Relaxed point defects in Cu3VO4 (I-42m)

Each is one defect in a periodic cell, named by the atoms that it adds and removes. Nearby atoms may have rearranged, and its site needn't be the most stable one. Unless it was free, the lattice is the bulk crystal's, which may come from another functional.

One Cu vacancy (Cu29O40V10, charge -1), loosely relaxed in r2SCAN:
79
Lattice="-4.5339 0 8.9303 -9.0679 4.5339 0 -6.8009 -6.8009 -4.4651" pbc="T T T"
Cu -15.774 -2.225 -4.029
O -8.028 -5.459 -3.553
O -10.152 -3.392 -3.588
Cu -11.097 -4.456 -2.205
Cu -9.085 -2.624 -2.169
Cu -13.594 -2.005 -2.229
Cu -11.524 -0.058 -2.173
O -12.378 1.383 -1.054
O -12.38 -3.278 -1.033
O -10.361 -1.286 -1.017
O -14.823 -1.239 -0.959
O -7.765 1.157 -0.963
O -10.386 -5.886 -0.943
O -7.848 -3.168 -0.79
O -5.758 -1.264 -0.755
Cu -9.126 -4.53 -0.461
Cu -4.419 0.11 -0.374
Cu -13.592 0.074 -0.256
Cu -9.06 -0.101 -0.222
V -11.387 -2.271 0.037
V -15.852 -2.226 0.008
V -11.318 2.331 0.001
V -6.789 2.178 0.097
V -6.799 -2.277 0.255
O -14.836 -3.344 0.942
O -17 -1.177 0.878
O -10.302 1.194 0.91
O -12.383 -1.213 1.035
O -3.256 -1.161 1.024
O -10.398 -3.299 1.057
O -5.642 1.251 1.061
O -7.779 3.21 1.123
O -5.772 -3.36 1.19
O -7.788 -1.2 1.222
Cu -2.257 0.25 2.131
Cu -13.68 -2.305 2.178
Cu -4.334 -2.326 2.188
Cu -18.008 -2.223 2.223
Cu -9.2 -2.221 2.23
Cu -15.851 -0.361 2.198
Cu -11.374 0.13 2.221
Cu -9.264 2.225 2.223
Cu -11.441 -4.553 2.265
Cu -6.662 0.147 2.319
O -8.057 -3.593 3.315
O -10.132 -5.601 3.427
O -8.123 1.011 3.435
O -10.083 3.628 3.385
O -17.198 -3.593 3.472
O -12.509 -3.352 3.47
O -5.532 -1.112 3.486
O -14.528 -0.965 3.535
O -10.192 -1.005 3.451
O -12.607 1.003 3.605
Cu -15.873 -2.278 3.941
Cu -11.296 2.336 4.1
Cu -6.894 -2.312 4.233
Cu -6.731 2.171 4.26
V -9.057 -4.585 4.386
V -13.549 -4.409 4.41
V -9.142 -0.02 4.449
V -4.575 -0.101 4.574
V -13.627 0.035 4.662
Cu -11.355 -2.25 5.053
O -9.966 -3.508 5.389
O -17.051 -1.081 5.357
O -8.075 -1.052 5.414
O -10.146 1.063 5.433
O -5.61 0.936 5.556
O -14.716 1.042 5.594
O -12.552 3.463 5.553
O -12.654 -0.995 5.711
Cu -9.14 2.32 6.63
Cu -9.295 -2.151 6.687
Cu -6.901 -0.19 6.747
Cu -11.029 -0.087 6.747
Cu -13.573 2.231 6.768
O -7.734 1.381 7.8
O -5.703 -1.197 7.97

One interstitial Cu atom (Cu31O40V10, charge +1), loosely relaxed in r2SCAN:
81
Lattice="-4.5339 0 8.9303 -9.0679 4.5339 0 -6.8009 -6.8009 -4.4651" pbc="T T T"
O -10.158 -3.417 -3.556
O -8.065 -5.493 -3.434
Cu -6.946 -4.321 -2.313
Cu -8.971 -2.568 -2.271
Cu -11.169 -4.514 -2.192
Cu -11.062 -0.049 -2.227
Cu -13.381 -2.048 -2.033
O -12.247 1.463 -1.207
O -15.001 -1.349 -1.092
O -10.269 -5.916 -1.05
O -12.333 -3.384 -0.956
O -10.213 -1.428 -1.019
O -7.749 1.274 -0.932
O -7.789 -3.198 -0.814
O -5.823 -1.248 -0.846
Cu -4.474 0.088 -0.462
Cu -9.093 -4.557 -0.395
Cu -9.158 0.053 -0.383
Cu -12.437 -0.005 -0.1
V -11.243 2.415 -0.057
V -15.957 -2.393 0.027
V -11.225 -2.439 0.042
V -6.694 2.249 0.092
Cu -14.762 -0.004 0.176
V -6.874 -2.126 0.252
Cu -9.076 4.438 0.383
O -3.302 -1.135 0.888
O -14.899 -3.401 1.02
O -17.062 -1.354 0.951
O -10.224 1.357 0.951
O -10.214 -3.435 1.063
O -12.211 -1.4 1.126
O -7.962 -1.057 1.087
O -5.656 1.232 1.073
O -7.602 3.34 1.129
O -5.892 -3.119 1.359
Cu -13.77 -2.252 2.114
Cu -13.243 2.198 2.149
Cu -9.081 2.508 2.144
Cu -2.124 -0.166 2.16
Cu -11.217 0.146 2.162
Cu -11.337 -4.532 2.327
Cu -9.064 -2.278 2.284
Cu -15.995 -0.486 2.315
Cu -6.687 -0.043 2.297
Cu -18.178 -2.139 2.425
O -8.106 1.039 3.282
O -17.085 -3.567 3.439
O -8.075 -3.646 3.408
O -10.166 -1.063 3.413
O -12.523 -3.367 3.452
O -5.441 -1.055 3.464
O -14.491 -0.96 3.506
O -12.473 1.027 3.508
O -10.196 3.37 3.542
O -10.188 -5.569 3.645
Cu -6.851 -2.276 4.013
Cu -15.872 -2.222 4.135
V -9.059 -0.029 4.313
Cu -6.884 2.147 4.418
V -13.529 -4.396 4.458
V -4.524 0.001 4.526
V -13.528 0.079 4.545
V -9.047 -4.572 4.556
Cu -11.336 -2.232 4.842
Cu -11.493 2.298 4.834
O -7.976 -1.039 5.298
O -10.084 1.01 5.312
O -14.664 1.128 5.388
O -17.002 -1.007 5.522
O -5.544 1.067 5.489
O -9.968 -3.47 5.583
O -12.582 -0.929 5.641
O -12.637 3.583 5.663
Cu -6.887 -0.055 6.609
Cu -9.101 -1.867 6.678
Cu -11.087 0.067 6.739
Cu -9.16 2.037 6.698
Cu -13.662 2.105 6.771
O -5.689 -1.095 7.872
O -7.677 1.359 7.874

One interstitial V atom (Cu30O40V11, charge +3, atomic moments summing to 1.8 μB), loosely relaxed in r2SCAN:
81
Lattice="-4.5339 0 8.9303 -9.0679 4.5339 0 -6.8009 -6.8009 -4.4651" pbc="T T T"
Cu -15.872 -2.27 -4.435
O -8.024 -5.582 -3.354
O -10.085 -3.522 -3.418
Cu -6.837 -4.324 -2.287
Cu -13.321 -2.361 -2.29
Cu -11.341 -0.319 -2.26
Cu -11.379 -4.313 -2.163
Cu -9.355 -2.311 -2.077
O -12.319 1.324 -1.261
O -14.857 -1.319 -1.212
O -10.297 -5.728 -1.077
O -7.879 -3.346 -0.968
Cu -13.589 0.008 -0.976
O -7.807 1.185 -0.974
O -5.847 -1.338 -0.913
O -12.392 -3.275 -0.827
O -10.303 -1.177 -0.801
V -11.294 2.336 -0.252
V -15.884 -2.325 -0.213
Cu -4.734 0.113 -0.11
V -6.799 2.233 0.038
Cu -9.301 -4.376 0.057
V -6.767 -2.46 0.058
V -11.369 -2.223 0.151
Cu -8.896 0.004 0.337
Cu -13.532 -4.604 0.432
O -16.994 -1.341 0.712
O -3.242 -1.156 0.726
O -10.342 1.339 0.831
O -14.933 -3.273 0.908
O -7.806 3.294 1.016
O -5.662 -3.468 1.105
O -7.729 -1.423 1.075
O -5.794 1.286 1.142
O -10.393 -3.226 1.208
O -12.384 -1.128 1.197
Cu -7.564 -4.684 2.075
Cu -4.463 -1.549 2.071
V -13.581 -0.024 2.065
Cu -2.351 -0.071 2.247
Cu -10.628 0.097 2.23
Cu -8.897 1.996 2.164
Cu -11.65 -4.516 2.315
Cu -13.729 -2.941 2.305
Cu -18.189 -2.288 2.251
Cu -7.004 0.01 2.269
Cu -9.097 -2.04 2.367
O -9.996 3.408 3.209
O -10.171 -5.556 3.381
O -17.126 -3.598 3.41
O -8.005 -3.487 3.434
O -5.591 -1.072 3.468
O -14.497 -0.968 3.484
O -12.684 0.887 3.51
O -7.918 1.093 3.621
O -12.491 -3.375 3.68
O -10.172 -1.051 3.661
Cu -15.857 -2.237 3.807
Cu -11.357 2.209 3.878
V -9.045 -4.619 4.358
V -4.394 -0.083 4.376
Cu -6.847 -2.252 4.519
V -9.045 0.064 4.534
V -13.545 -4.524 4.576
V -13.63 -0.012 4.779
Cu -11.311 -2.185 4.985
O -17.057 -1.13 5.303
O -9.987 -3.588 5.417
O -5.354 0.917 5.446
O -10.175 1.156 5.367
O -12.418 3.425 5.352
O -7.985 -0.942 5.545
O -14.694 1.045 5.643
O -12.631 -1.001 5.801
Cu -9.222 -2.033 6.614
Cu -11.057 0.065 6.738
Cu -6.757 0.281 6.709
Cu -13.4 2.295 6.661
Cu -9.085 1.944 6.755
O -5.7 -1.18 7.739
O -7.8 1.25 8.06

One interstitial V atom (Cu30O40V11, charge +4, atomic moments summing to 0.8 μB), loosely relaxed in r2SCAN:
81
Lattice="-4.5339 0 8.9303 -9.0679 4.5339 0 -6.8009 -6.8009 -4.4651" pbc="T T T"
Cu -6.817 -6.763 -4.375
O -10.07 -3.485 -3.445
O -8.024 -5.537 -3.331
Cu -13.385 -2.308 -2.279
Cu -6.853 -4.276 -2.228
Cu -11.346 -4.221 -2.157
Cu -11.372 -0.291 -2.247
Cu -9.406 -2.29 -2.069
O -14.864 -1.281 -1.157
O -12.318 1.346 -1.241
O -10.339 -5.751 -1.098
O -7.78 1.184 -0.99
O -7.88 -3.286 -0.904
O -5.865 -1.332 -0.863
Cu -13.583 0.036 -0.948
O -12.471 -3.299 -0.846
O -10.34 -1.175 -0.777
V -15.889 -2.308 -0.173
Cu -4.677 0.096 -0.195
V -11.289 2.344 -0.217
Cu -9.296 -4.412 -0.079
V -6.787 2.256 0.007
V -11.433 -2.25 0.123
V -6.806 -2.394 0.159
Cu -8.889 -0.007 0.25
O -17 -1.32 0.749
O -3.247 -1.158 0.762
O -14.942 -3.285 0.934
O -10.339 1.343 0.853
O -7.808 3.304 0.993
O -10.487 -3.334 1.133
O -5.707 1.362 1.091
O -5.688 -3.396 1.198
O -7.785 -1.364 1.176
O -12.434 -1.189 1.219
Cu -7.589 -4.654 2.115
Cu -4.47 -1.598 2.096
V -13.589 -0.017 2.059
Cu -6.748 0.064 2.145
Cu -9.196 -2.346 2.229
Cu -2.353 -0.053 2.23
Cu -10.592 0.068 2.199
Cu -8.869 2.035 2.168
Cu -11.66 -4.587 2.321
Cu -13.68 -2.93 2.283
Cu -18.188 -2.239 2.257
O -10.001 3.447 3.23
O -10.183 -5.549 3.418
O -17.124 -3.581 3.368
O -8.018 -3.462 3.495
O -5.606 -1.11 3.495
O -14.509 -0.953 3.481
O -12.67 0.874 3.503
O -7.92 0.991 3.532
O -10.068 -1.093 3.574
O -12.451 -3.38 3.662
Cu -15.869 -2.221 3.794
Cu -11.347 2.205 3.872
V -9.063 -4.602 4.407
V -4.418 -0.106 4.383
V -9.039 0.036 4.511
V -13.533 -4.499 4.568
Cu -6.768 -2.334 4.598
V -13.61 -0.034 4.774
Cu -6.801 2.144 4.842
Cu -11.269 -2.158 4.923
O -17.058 -1.132 5.309
O -10.174 1.138 5.335
O -5.397 0.897 5.442
O -12.418 3.437 5.361
O -9.989 -3.583 5.49
O -7.96 -0.982 5.498
O -14.646 1.017 5.69
O -12.626 -1.04 5.792
Cu -9.18 -1.936 6.659
Cu -11.037 0.028 6.713
Cu -6.794 0.216 6.691
Cu -9.084 1.932 6.731
Cu -13.4 2.33 6.677
O -5.686 -1.17 7.779
O -7.779 1.269 8.043

O in place of one Cu atom (Cu29O41V10, charge -1), loosely relaxed in r2SCAN:
80
Lattice="-4.5339 0 8.9303 -9.0679 4.5339 0 -6.8009 -6.8009 -4.4651" pbc="T T T"
O -8.036 -6.055 -4.118
O -10.282 -3.299 -3.652
O -8.637 -4.548 -2.464
Cu -13.537 -2.153 -2.289
Cu -11.309 -4.35 -2.203
Cu -11.532 -0.04 -2.185
Cu -9.206 -2.702 -2.107
O -10.333 -1.289 -1.091
O -14.791 -1.25 -1.059
O -12.44 -3.291 -0.952
O -7.775 1.06 -0.959
O -12.473 1.244 -0.992
O -5.686 -1.218 -0.741
O -7.904 -2.931 -0.649
Cu -4.417 0.158 -0.398
Cu -9.249 -4.43 -0.278
V -15.884 -2.169 -0.108
V -11.35 2.235 -0.051
V -11.355 -2.273 0.001
Cu -9.078 -0.197 0.043
Cu -13.745 0.012 -0.006
V -6.805 2.159 0.028
V -6.755 -2.155 0.331
Cu -13.573 -4.5 0.51
O -7.93 -5.634 0.783
O -10.298 1.209 0.925
O -10.343 -3.301 1.038
O -14.933 -3.183 0.997
O -12.321 -1.199 1.021
O -5.68 1.271 1.044
O -3.175 -1.239 1.06
O -7.816 3.131 1.095
O -5.771 -3.31 1.243
O -7.728 -1.077 1.329
Cu -2.232 0.344 1.943
Cu -13.392 -2.461 2.204
Cu -17.912 -2.22 2.151
Cu -9.138 -2.242 2.182
Cu -4.378 -2.213 2.245
Cu -15.889 -0.327 2.211
Cu -11.55 -4.421 2.264
Cu -11.241 0.046 2.275
Cu -9.162 2.072 2.335
Cu -6.582 0.191 2.422
O -10.057 -5.52 3.28
O -7.975 -3.525 3.331
O -10.079 3.646 3.281
O -14.484 -1.035 3.402
O -3.579 0.866 3.41
O -10.049 -1.018 3.474
O -12.571 0.978 3.539
O -5.566 -1.148 3.552
O -7.986 1.054 3.562
O -12.432 -3.387 3.688
Cu -15.881 -2.299 3.937
Cu -11.255 2.325 4.032
V -8.989 -4.56 4.335
Cu -19.994 -2.349 4.426
V -4.526 -0.113 4.514
V -13.593 -0.034 4.548
V -9.065 0.007 4.494
V -13.477 -4.472 4.62
Cu -6.9 -2.356 4.631
Cu -11.286 -2.266 5.083
O -17.053 -1.086 5.344
O -9.911 -3.532 5.37
O -10.187 1.042 5.411
O -8.052 -1.013 5.531
O -14.649 0.95 5.536
O -12.508 3.451 5.492
O -12.647 -1.047 5.627
O -5.52 0.925 5.551
Cu -9.116 2.145 6.604
Cu -9.349 -2.249 6.725
Cu -11.124 -0.177 6.707
Cu -13.408 2.151 6.716
Cu -6.882 -0.02 6.906
O -14.874 3.064 7.735
O -7.789 1.514 7.902
O -10.411 3.189 7.857

Cu in place of one O atom (Cu31O39V10, charge +1), loosely relaxed in r2SCAN:
80
Lattice="-4.5339 0 8.9303 -9.0679 4.5339 0 -6.8009 -6.8009 -4.4651" pbc="T T T"
O -10.032 -3.455 -3.274
Cu -15.766 -2.217 -3.27
O -8.012 -5.415 -3.165
Cu -11.555 -4.435 -2.182
Cu -11.514 0.032 -2.211
Cu -8.96 -2.27 -1.981
Cu -6.51 -4.77 -1.743
Cu -13.826 -1.93 -1.723
O -10.365 -5.746 -1.065
O -10.362 -1.204 -0.994
O -12.51 1.239 -0.972
O -7.74 1.222 -1.012
O -7.723 -3.381 -0.882
O -12.455 -3.195 -0.935
O -5.812 -1.293 -0.9
Cu -4.498 0.072 -0.456
Cu -9.11 -4.583 -0.112
Cu -8.917 -0.102 -0.062
V -11.39 2.275 -0.128
Cu -13.887 -0.249 0.01
V -6.741 2.242 0.037
V -15.756 -2.188 0.147
V -11.358 -2.201 0.061
V -6.77 -2.311 0.168
O -3.29 -1.13 0.847
O -10.262 1.241 0.781
O -10.332 -3.267 1.02
O -5.684 1.191 0.982
O -16.873 -1.216 1.084
O -12.296 -1.128 1.106
O -14.842 -3.287 1.156
O -5.676 -3.255 1.18
O -7.807 -1.292 1.157
O -7.729 3.179 1.158
Cu -11.546 -4.328 2.229
Cu -18.064 -2.412 2.231
Cu -4.161 -2.232 2.2
Cu -13.625 -2.103 2.209
Cu -11.314 0.344 2.19
Cu -9.337 2.202 2.219
Cu -9.09 -2.384 2.343
Cu -2.345 -0.174 2.288
Cu -15.68 -0.129 2.252
Cu -6.726 0.098 2.274
O -10.083 -5.511 3.334
O -10.134 -0.97 3.345
O -5.517 -1.062 3.423
O -8.079 1.065 3.394
O -17.04 -3.566 3.458
O -8.03 -3.634 3.493
O -12.689 0.917 3.548
O -9.952 3.637 3.546
O -12.541 -3.349 3.607
O -14.676 -1.14 3.658
Cu -11.333 2.289 3.962
Cu -6.724 -2.373 4.259
V -9.106 0.024 4.386
V -4.526 -0.006 4.431
V -9.115 -4.581 4.506
Cu -6.845 2.224 4.541
V -13.651 -0.087 4.633
V -13.487 -4.397 4.658
Cu -15.985 -2.383 4.734
Cu -11.171 -2.128 4.651
O -8.046 -1.089 5.295
O -10.183 1.128 5.303
O -12.501 3.504 5.368
O -10.112 -3.572 5.545
O -5.519 0.978 5.518
O -17.237 -1.1 5.569
O -14.657 0.982 5.603
O -12.561 -1.014 5.657
Cu -9.082 -2.176 6.631
Cu -7.251 0.099 6.604
Cu -13.398 2.223 6.633
Cu -10.999 -0.002 6.675
Cu -9.051 1.949 6.669
O -5.946 -1.304 7.611
Cu -4.631 0 7.73
O -7.658 1.404 8.04

Cu in place of one V atom (Cu31O40V9, charge -4), loosely relaxed in r2SCAN:
80
Lattice="-4.5339 0 8.9303 -9.0679 4.5339 0 -6.8009 -6.8009 -4.4651" pbc="T T T"
Cu -15.936 -2.231 -3.968
O -8.309 -5.333 -3.381
O -10.289 -3.42 -3.441
Cu -11.556 -0.099 -2.349
Cu -14.08 -2.287 -2.209
Cu -6.956 -5.066 -2.068
Cu -11.409 -4.621 -2.07
Cu -9.132 -2.505 -2.089
O -7.756 1.028 -1.162
O -10.296 -5.887 -1.063
O -12.359 -3.134 -1.13
O -12.145 1.483 -1.113
O -10.345 -1.175 -1.046
O -7.819 -3.351 -0.938
O -5.825 -1.371 -0.922
O -14.714 -1.074 -0.842
Cu -13.403 0.198 -0.615
Cu -4.419 -0.056 -0.522
V -6.707 2.019 -0.137
V -11.432 -2.133 -0.021
Cu -9.109 0.026 -0.024
V -11.181 2.441 0.014
V -6.856 -2.355 0.124
Cu -15.702 -2.297 0.493
Cu -9.191 -4.472 0.818
O -5.566 1.081 0.837
O -3.227 -1.076 0.927
O -14.289 -3.617 1.003
O -10.488 -3.163 1.044
O -7.837 -1.168 1.009
O -12.355 -1.103 1.019
O -10.188 1.362 1
O -7.627 3.022 0.954
O -5.64 -3.118 1.174
O -17.104 -1.26 1.355
Cu -15.776 -0.005 1.71
Cu -11.315 0.178 2.144
Cu -11.542 -4.544 2.239
Cu -8.785 -2.326 2.239
Cu -6.61 0.186 2.239
Cu -13.169 2.249 2.182
Cu -18.529 -2.245 2.327
Cu -14.019 -2.207 2.259
Cu -9.02 2.763 2.283
Cu -1.967 -0.077 2.377
O -10.12 -1.063 3.349
O -8.085 0.911 3.321
O -5.5 -1.13 3.375
O -10.362 -5.557 3.63
O -8.242 -3.606 3.622
O -12.538 -3.347 3.566
O -14.67 -0.962 3.573
O -12.665 0.873 3.59
O -10.065 3.424 3.704
Cu -11.33 2.126 3.937
Cu -6.804 -2.401 4.012
Cu -6.71 2.179 3.97
Cu -15.988 -2.342 4.092
V -13.713 -4.318 4.441
V -9.059 -0.081 4.386
V -4.535 -0.055 4.418
V -9.23 -4.625 4.623
Cu -11.204 -2.158 4.66
V -13.675 -0.059 4.683
O -7.924 -1.083 5.321
O -17.191 -1.215 5.422
O -9.965 1.005 5.412
O -5.565 0.953 5.428
O -12.666 3.439 5.463
O -14.701 1.032 5.603
O -10.133 -3.539 5.661
O -12.663 -1.096 5.685
Cu -11.031 -0.129 6.548
Cu -9.091 -2.009 6.601
Cu -8.967 2.686 6.562
Cu -6.868 -0.028 6.686
Cu -13.587 2.248 6.778
O -10.428 3.151 7.724
O -7.766 1.36 7.845
O -5.61 -1.056 7.949

Cu in place of one V atom (Cu31O40V9, charge -3, atomic moments summing to 1 μB), loosely relaxed in r2SCAN:
80
Lattice="-4.5339 0 8.9303 -9.0679 4.5339 0 -6.8009 -6.8009 -4.4651" pbc="T T T"
Cu -15.939 -2.253 -3.969
O -10.231 -3.409 -3.396
O -8.188 -5.332 -3.341
Cu -11.523 -0.022 -2.297
Cu -11.452 -4.681 -2.122
Cu -9.069 -2.417 -2.076
Cu -14.079 -2.303 -2.118
Cu -6.948 -5.183 -1.958
O -12.343 -3.178 -1.09
O -12.185 1.5 -1.068
O -10.27 -5.818 -0.994
O -10.346 -1.163 -1.018
O -7.844 -3.358 -0.903
O -5.857 -1.346 -0.92
O -14.71 -1.116 -0.723
Cu -4.463 0 -0.586
Cu -13.436 0.197 -0.618
Cu -9.078 0.119 -0.16
V -6.662 2.124 -0.154
V -11.408 -2.161 -0.002
V -11.183 2.462 0.027
V -6.883 -2.332 0.141
Cu -9.117 -4.496 0.605
Cu -15.783 -2.448 0.607
O -5.591 1.125 0.839
O -3.256 -1.006 0.885
O -7.616 3.113 0.932
O -10.434 -3.193 1.029
O -7.876 -1.135 0.994
O -10.177 1.371 1.002
O -14.434 -3.675 1.056
O -12.367 -1.205 1.081
O -5.654 -3.063 1.196
O -17.048 -1.263 1.328
Cu -15.764 0.035 1.737
Cu -11.332 0.174 2.067
Cu -13.941 -2.28 2.237
Cu -8.776 -2.334 2.228
Cu -4.126 -2.197 2.171
Cu -6.623 0.178 2.239
Cu -11.381 -4.528 2.267
Cu -9.014 2.737 2.285
Cu -18.371 -2.275 2.381
Cu -2.143 -0.275 2.358
O -17.06 -3.617 3.274
O -10.118 -1.091 3.301
O -8.122 0.942 3.297
O -5.494 -1.07 3.423
O -12.556 -3.34 3.531
O -14.703 -0.989 3.471
O -12.677 0.89 3.513
O -10.317 -5.587 3.629
O -8.218 -3.615 3.596
O -10.064 3.469 3.703
Cu -11.372 2.175 3.922
Cu -6.815 -2.361 3.957
Cu -6.741 2.167 4.023
Cu -15.995 -2.279 4.317
V -9.088 -0.097 4.33
V -13.638 -4.316 4.519
V -4.519 -0.003 4.474
V -9.216 -4.615 4.62
V -13.703 -0.054 4.577
Cu -11.217 -2.161 4.665
O -7.952 -1.077 5.298
O -10.16 0.979 5.253
O -17.203 -1.158 5.504
O -14.702 1.024 5.534
O -5.557 1.006 5.472
O -12.663 3.495 5.53
O -10.111 -3.517 5.638
O -12.682 -1.063 5.592
Cu -9.017 2.043 6.451
Cu -9.105 -1.979 6.609
Cu -11.001 -0.141 6.572
Cu -6.961 0.007 6.622
Cu -13.658 2.236 6.771
O -12.237 1.14 7.737
O -5.65 -1.044 7.928
O -7.689 1.363 7.934

V in place of one O atom (Cu30O39V11, charge +1, atomic moments summing to 1.7 μB), loosely relaxed in r2SCAN:
80
Lattice="-4.5339 0 8.9303 -9.0679 4.5339 0 -6.8009 -6.8009 -4.4651" pbc="T T T"
O -10.132 -3.423 -3.401
O -8.142 -5.577 -3.331
V -16.071 -2.423 -2.721
Cu -11.436 -4.454 -2.201
Cu -11.497 -0.058 -2.175
Cu -9.056 -2.422 -2.07
Cu -6.292 -4.649 -1.759
Cu -13.689 -1.808 -1.751
O -12.514 1.261 -1.09
O -7.611 -3.312 -0.99
O -12.387 -3.144 -1
O -10.283 -1.203 -0.985
O -7.846 1.138 -0.997
O -10.333 -5.62 -0.886
O -5.804 -1.211 -0.83
Cu -4.527 0.174 -0.507
V -11.431 2.273 -0.194
Cu -9.098 -4.214 -0.053
V -11.333 -2.175 0.058
V -15.681 -2.113 0.059
Cu -13.801 -0.228 0.097
Cu -8.953 -0.156 0.145
V -6.915 2.205 0.054
V -6.715 -2.32 0.189
O -3.331 -1.204 0.825
O -16.92 -1.068 0.83
O -10.444 1.235 0.808
O -14.699 -3.345 0.895
O -5.791 1.263 1.008
O -10.394 -3.251 1.1
O -12.296 -1.162 1.138
O -7.996 3.149 1.107
O -5.675 -3.288 1.223
O -7.723 -1.295 1.206
Cu -17.659 -2.285 2.122
Cu -9.125 1.52 2.13
Cu -13.793 -2.198 2.18
Cu -15.771 -0.374 2.233
Cu -3.024 0.058 2.175
Cu -11.573 -4.399 2.304
Cu -9.036 -2.345 2.287
Cu -4.41 -2.097 2.292
Cu -11.187 0.017 2.331
Cu -6.412 -0.02 2.313
O -9.941 3.676 3.318
O -10.029 -5.588 3.364
O -8.014 -3.664 3.439
O -17.24 -3.573 3.509
O -10.116 -1.15 3.527
O -7.955 0.928 3.469
O -12.556 -3.342 3.598
O -14.516 -0.985 3.613
O -12.565 1.045 3.551
O -5.582 -1.134 3.672
Cu -11.222 2.375 3.782
Cu -15.91 -2.282 4.149
Cu -6.662 2.19 4.307
V -9.105 -0.024 4.447
V -9.041 -4.638 4.481
Cu -6.889 -2.448 4.492
V -4.499 -0.004 4.522
V -13.561 -4.396 4.579
V -13.543 0.055 4.641
Cu -11.306 -2.231 4.955
O -8.045 -1.062 5.427
O -10.089 1.127 5.363
O -10.042 -3.608 5.506
O -17.113 -1.148 5.489
O -12.467 3.599 5.507
O -14.63 1.004 5.628
O -5.515 0.997 5.561
O -12.585 -0.968 5.696
Cu -13.358 2.233 6.606
Cu -9.144 2.433 6.574
Cu -9.242 -2.095 6.663
Cu -11.035 0.045 6.668
Cu -7.126 0.132 6.66
O -5.887 -1.3 7.651
Cu -4.573 -0.02 7.87
O -7.778 1.487 7.918

V in place of one O atom (Cu30O39V11, charge +3), loosely relaxed in r2SCAN:
80
Lattice="-4.5339 0 8.9303 -9.0679 4.5339 0 -6.8009 -6.8009 -4.4651" pbc="T T T"
O -7.94 -5.637 -3.255
O -9.908 -3.516 -3.338
V -16.03 -2.455 -2.55
Cu -11.403 -0.006 -2.279
Cu -11.409 -4.234 -2.145
Cu -9.062 -2.263 -1.952
Cu -6.374 -4.663 -1.853
Cu -13.734 -1.877 -1.786
O -12.499 1.187 -1.098
O -10.353 -5.642 -1.015
O -7.637 -3.347 -1.022
O -7.737 1.296 -0.972
O -12.466 -3.143 -0.917
O -5.788 -1.209 -0.885
O -10.326 -1.15 -0.937
Cu -4.543 0.195 -0.439
V -11.411 2.216 -0.217
Cu -9.139 -4.282 -0.055
V -15.741 -2.113 -0.001
Cu -13.828 -0.2 0.026
Cu -8.884 -0.033 0.005
V -6.734 -2.314 0.114
V -11.346 -2.177 0.081
V -6.789 2.338 0.08
Cu -13.574 -4.569 0.332
O -3.336 -1.263 0.775
O -16.936 -1.124 0.841
O -10.393 1.245 0.827
O -14.874 -3.287 0.986
O -10.382 -3.254 1.098
O -5.71 -3.301 1.143
O -7.78 -1.309 1.112
O -12.331 -1.148 1.115
O -5.714 1.363 1.051
O -7.925 3.293 1.238
Cu -17.876 -2.356 2.104
Cu -3.027 0.004 2.091
Cu -9.077 1.519 2.133
Cu -13.744 -2.133 2.166
Cu -15.762 -0.334 2.188
Cu -6.669 0.067 2.178
Cu -11.574 -4.433 2.266
Cu -8.971 -2.402 2.293
Cu -4.45 -2.162 2.252
Cu -11.191 0.017 2.326
O -10.03 -5.585 3.327
O -7.971 -3.679 3.44
O -10.038 3.606 3.351
O -17.096 -3.451 3.548
O -10.047 -1.133 3.472
O -5.598 -1.056 3.496
O -12.642 0.946 3.466
O -7.927 0.986 3.518
O -12.519 -3.368 3.567
O -14.642 -1.092 3.621
Cu -11.312 2.285 3.864
V -9.059 -4.618 4.444
Cu -6.876 -2.339 4.411
V -9.068 -0.027 4.446
V -4.478 -0.038 4.407
V -13.432 -4.475 4.554
V -13.61 -0.022 4.575
Cu -11.272 -2.141 4.826
Cu -15.802 -2.318 4.886
O -10.13 1.105 5.313
O -12.446 3.501 5.352
O -10.083 -3.599 5.453
O -17.19 -1.12 5.539
O -8.053 -1.045 5.485
O -14.616 1.041 5.545
O -5.453 0.957 5.486
O -12.599 -0.972 5.663
Cu -13.35 2.237 6.594
Cu -9.254 -2.22 6.666
Cu -11.053 0.038 6.662
Cu -7.048 0.179 6.652
Cu -9.241 2.24 6.661
O -5.877 -1.322 7.649
Cu -4.565 -0.046 7.892
O -7.734 1.459 7.967
